Relaxed surfaces of Ta5Al3C (P63/mcm)

Miller indices refer to the conventional cell with roughly a = 7.8 Å, c = 5.4 Å. A slab's termination, or an adsorbate's site, needn't be the most stable one. Unless it was free, the lattice is the bulk crystal's, which may come from another functional.

A (10-10) slab with Al8Ta16 beyond the crystal's formula (Al20C4Ta36), relaxed in r2SCAN:
60
Lattice="5.3148 0 0 0 15.5247 0 0 0 27.1162" pbc="T T F"
Al 4.007 9.262 7.368
Al 1.403 13.964 7.446
Ta 2.671 11.577 7.999
Ta 0.009 11.63 8.114
Ta 1.269 8.776 8.705
Ta 4.113 14.51 8.711
Ta 1.681 0.559 9.028
Ta 3.673 7.167 8.98
Al 1.394 3.133 9.792
Al 3.894 4.618 9.825
Ta 1.259 6.048 10.196
C 0 7.826 10.23
Ta 4.072 9.67 10.241
Ta 4.032 1.696 10.289
Al 1.463 10.883 10.289
Al 3.856 12.395 10.26
Ta 1.246 13.617 10.329
C 0 15.464 10.254
Ta 1.293 0.958 11.778
Ta 4.032 6.827 11.767
Ta 1.337 8.622 11.772
Ta 3.933 14.627 11.757
Ta 5.301 3.845 12.139
Ta 2.651 3.82 12.248
Ta 0.003 11.68 12.415
Ta 2.655 11.717 12.58
Al 1.4 6.115 12.879
Al 3.947 9.346 12.92
Al 3.937 1.528 12.985
Al 1.315 14.06 13.024
Al 1.28 2.354 14.131
Al 3.973 5.346 14.092
Al 1.29 10.06 14.196
Al 4.057 13.291 14.237
Ta 5.313 7.688 14.536
Ta 2.661 7.726 14.702
Ta 5.308 0.061 14.868
Ta 2.644 0.037 14.977
Ta 3.95 2.923 15.338
Ta 3.994 10.784 15.344
Ta 1.375 12.579 15.349
Ta 1.275 4.779 15.359
Ta 1.374 2.185 16.827
Ta 3.904 5.789 16.787
Al 4.12 8.522 16.827
C 2.657 3.942 16.862
Al 1.199 7.011 16.856
Ta 1.415 9.736 16.875
C 2.657 11.58 16.886
Ta 3.917 13.357 16.92
Al 4.051 0.748 17.324
Al 1.236 14.788 17.292
Ta 4.339 3.322 18.088
Ta 1.016 12.239 18.136
Ta 1.456 4.896 18.405
Ta 3.927 10.63 18.411
Ta 2.666 7.776 19.003
Ta 0.014 7.829 19.117
Al 4.06 5.442 19.67
Al 1.349 10.144 19.748

A (10-10) slab with Al10C2Ta2 beyond the crystal's formula (Al28C8Ta32), relaxed in r2SCAN:
68
Lattice="7.7624 0 0 0 10.6296 0 0 0 29.5734" pbc="T T F"
Al 4.607 1.299 8.453
Al 3.155 4.015 8.453
Al 2.002 1.533 8.898
Al 5.76 3.782 8.898
Al 1.897 6.417 8.867
Al 5.865 9.527 8.867
Ta 7.02 1.345 9.908
Ta 0.743 3.969 9.908
Ta 7.093 6.632 9.969
Ta 0.67 9.313 9.969
Al 4.555 6.626 11.028
Al 3.207 9.318 11.028
Al 4.562 1.361 11.147
Al 3.2 3.954 11.147
C 7.759 0.007 11.509
C 0 2.657 11.488
C 0.004 5.308 11.509
C 0 7.972 11.492
Ta 1.762 1.317 11.615
Ta 6 3.997 11.615
Ta 1.781 6.632 11.584
Ta 5.981 9.312 11.584
Ta 6.807 1.322 12.965
Ta 0.955 3.992 12.965
Ta 6.799 6.664 12.983
Ta 0.963 9.28 12.983
Ta 3.881 7.972 13.441
Ta 3.881 2.657 13.511
Ta 3.89 5.317 13.482
Ta 3.873 10.627 13.482
Al 1.561 6.638 14.244
Al 6.201 9.306 14.244
Al 1.546 1.335 14.254
Al 6.216 3.98 14.254
Al 5.442 1.324 15.329
Al 2.32 3.991 15.329
Al 5.427 6.649 15.32
Al 2.335 9.295 15.32
Ta 0.008 0.003 16.091
Ta 0 2.657 16.133
Ta 7.754 5.312 16.091
Ta 0 7.972 16.063
Ta 2.918 1.349 16.59
Ta 4.844 3.965 16.59
Ta 2.926 6.637 16.608
Ta 4.836 9.307 16.608
Ta 5.662 1.318 17.989
Ta 2.1 3.997 17.989
Ta 5.644 6.632 17.959
Ta 2.119 9.312 17.959
C 3.881 2.657 18.081
C 3.878 5.321 18.064
C 3.881 7.972 18.085
C 3.885 10.623 18.064
Al 0.681 6.675 18.426
Al 7.081 9.269 18.426
Al 0.674 1.311 18.545
Al 7.088 4.003 18.545
Ta 3.211 1.317 19.605
Ta 4.551 3.998 19.605
Ta 3.138 6.66 19.665
Ta 4.624 9.284 19.665
Al 5.778 1.103 20.706
Al 1.984 4.212 20.706
Al 5.884 6.848 20.675
Al 1.879 9.096 20.675
Al 0.726 6.614 21.121
Al 7.036 9.33 21.121
